Relaxed structures: P-421m BaS3(100) on Pnma MoO3(100)

2 cells of BaS3(100) on 4 of MoO3(100), with [011] along [001]; the film is strained by +4.2% and −3.4% in the plane and +0.2% along its normal. The learned potential PET-MAD placed the film on the substrate, for up to three pairs of terminations. DFT then relaxed up to 6 Å on each side of the interface, with the rest of the substrate held and the rest of the film rigid, and the same atoms of each slab alone.

The interface (12 Ba, 24 Mo, 72 O and 36 S atoms), relaxed in r2SCAN+rVV10:
144
Lattice="0 7.8029 0 -7.3737 -3.9015 0 0 0 56" pbc="T T F"
O -6.455 0.112 7.596
O -2.768 0.112 7.596
O -6.455 4.014 7.596
O -2.768 4.014 7.596
Mo -6.454 0.282 9.253
Mo -2.768 0.282 9.253
Mo -6.454 4.184 9.253
Mo -2.768 4.184 9.253
O -6.456 -1.886 9.469
O -6.456 2.015 9.469
O -2.769 2.015 9.469
O -2.769 5.917 9.469
O -4.612 -0.015 9.794
O -0.925 -0.015 9.794
O -4.612 3.886 9.794
O -0.925 3.886 9.794
O -6.456 0.001 11.631
O -2.769 0.001 11.631
O -6.456 3.903 11.631
O -2.769 3.903 11.631
O -4.614 -2.022 11.93
O -4.614 1.88 11.93
O -0.927 1.88 11.93
O -0.927 5.781 11.93
Mo -4.61 -0.292 12.158
Mo -0.923 -0.292 12.158
Mo -4.61 3.609 12.158
Mo -0.923 3.609 12.158
O -4.609 -0.134 13.823
O -0.922 -0.134 13.823
O -4.609 3.767 13.823
O -0.922 3.767 13.823
O -6.452 -2.085 14.418
O -6.452 1.817 14.418
O -2.765 1.817 14.418
O -2.765 5.718 14.418
Mo -6.452 -2.25 16.084
Mo -6.452 1.651 16.084
Mo -2.765 1.651 16.084
Mo -2.765 5.553 16.084
O -6.452 -0.082 16.306
O -2.765 -0.082 16.306
O -6.452 3.819 16.306
O -2.765 3.819 16.306
O -4.609 -1.951 16.614
O -4.609 1.95 16.614
O -0.922 1.95 16.614
O -0.922 5.852 16.614
O -6.452 -1.95 18.435
O -6.452 1.951 18.435
O -2.765 1.951 18.435
O -2.765 5.852 18.435
O -4.609 0.082 18.743
O -0.922 0.082 18.743
O -4.609 3.984 18.743
O -0.922 3.984 18.743
Mo -4.609 -1.651 18.965
Mo -4.609 2.25 18.965
Mo -0.922 2.25 18.965
Mo -0.922 6.152 18.965
O -4.609 -1.817 20.631
O -4.609 2.085 20.631
O -0.922 2.085 20.631
O -0.922 5.986 20.631
O -6.452 0.134 21.226
O -2.765 0.134 21.226
O -6.452 4.035 21.226
O -2.765 4.035 21.226
Mo -6.454 0.299 22.887
Mo -2.777 0.283 22.889
Mo -6.44 4.186 22.893
Mo -2.752 4.195 22.886
O -6.441 -1.878 23.107
O -6.455 2.038 23.086
O -2.733 2.022 23.11
O -2.781 5.938 23.109
O -4.593 3.874 23.445
O -0.921 3.956 23.424
O -0.925 -0.006 23.492
O -4.604 0.061 23.455
O -6.486 0.027 25.212
O -6.407 3.815 25.179
O -2.747 3.875 25.223
O -4.615 -2.023 25.355
O -2.785 -0.044 25.377
O -0.898 1.923 25.412
Mo -0.909 -0.237 25.714
Mo -4.586 3.657 25.748
Mo -4.671 -0.321 25.8
O -4.585 1.887 25.834
Mo -0.922 3.635 25.801
O -0.94 5.788 25.81
O -0.651 0.231 27.327
O -5.056 -0.552 27.428
O -4.485 4.104 27.411
O -0.964 3.516 27.517
S -6.164 2.372 28.798
S -2.729 0.625 28.893
Ba -6.757 -2.311 29.415
Ba -3.082 3.54 29.814
S -0.46 5.915 29.856
S -4.297 0.239 30.096
S -3.985 -1.532 31.115
S -0.244 4.267 31.096
S -1.673 1.376 31.914
S -5.541 3.355 31.96
S -3.963 3.772 33.227
Ba -5.041 0.486 33.31
S -0.166 1.825 33.258
Ba -1.326 6.342 33.261
S -0.558 3.449 34.501
S -4.245 5.4 34.501
S -2.587 0.608 35.472
S -6.274 2.559 35.472
Ba -6.817 -2.413 36.742
S -4.197 0.153 36.691
Ba -3.13 3.44 36.742
S -0.51 6.005 36.691
S -3.896 -1.472 37.943
S -0.209 4.38 37.943
S -1.867 1.366 38.911
S -5.554 3.317 38.911
S -0.257 1.827 40.129
S -3.944 3.778 40.129
Ba -5.008 0.491 40.185
Ba -1.321 6.343 40.185
S -0.558 3.449 41.384
S -4.245 5.4 41.384
S -2.587 0.608 42.355
S -6.274 2.559 42.355
S -4.216 0.126 43.533
S -0.529 5.978 43.533
Ba -6.854 -2.452 43.654
Ba -3.167 3.4 43.654
S -3.897 -1.506 44.782
S -0.21 4.346 44.782
S -1.837 1.444 45.928
S -5.523 3.394 45.928
Ba -5.11 0.429 46.87
Ba -1.423 6.281 46.87
S -0.195 1.961 47.161
S -3.882 3.912 47.161
S -0.466 3.635 48.325
S -4.153 5.585 48.325

The strained slab of P-421m BaS3(100) alone (12 Ba and 36 S atoms), relaxed in r2SCAN+rVV10:
48
Lattice="0 7.8029 0 -7.3737 -3.9015 0 0 0 33.6" pbc="T T F"
S -2.385 0.716 6.914
S -6.072 2.668 6.914
S -4.04 0.212 8.033
S -0.353 6.064 8.033
Ba -6.851 -2.515 8.387
Ba -3.165 3.337 8.387
S -3.783 -1.461 9.318
S -0.096 4.391 9.318
S -1.859 1.288 10.439
S -5.546 3.239 10.44
Ba -4.993 0.397 11.612
Ba -1.306 6.25 11.612
S -0.242 1.758 11.653
S -3.928 3.709 11.654
S -0.549 3.399 12.877
S -4.236 5.35 12.877
S -2.578 0.559 13.848
S -6.265 2.509 13.848
Ba -6.808 -2.463 15.118
S -4.187 0.103 15.067
Ba -3.121 3.39 15.118
S -0.5 5.955 15.067
S -3.887 -1.522 16.319
S -0.2 4.33 16.319
S -1.858 1.316 17.287
S -5.545 3.267 17.287
S -0.248 1.777 18.505
S -3.935 3.728 18.505
Ba -4.999 0.441 18.561
Ba -1.312 6.293 18.561
S -0.549 3.399 19.76
S -4.236 5.35 19.76
S -2.578 0.559 20.731
S -6.265 2.509 20.731
S -4.207 0.076 21.909
S -0.52 5.928 21.909
Ba -6.845 -2.502 22.03
Ba -3.158 3.35 22.03
S -3.888 -1.556 23.158
S -0.201 4.296 23.158
S -1.827 1.394 24.304
S -5.514 3.344 24.304
Ba -5.101 0.379 25.246
Ba -1.414 6.231 25.246
S -0.186 1.912 25.537
S -3.873 3.862 25.537
S -0.457 3.585 26.701
S -4.144 5.536 26.701
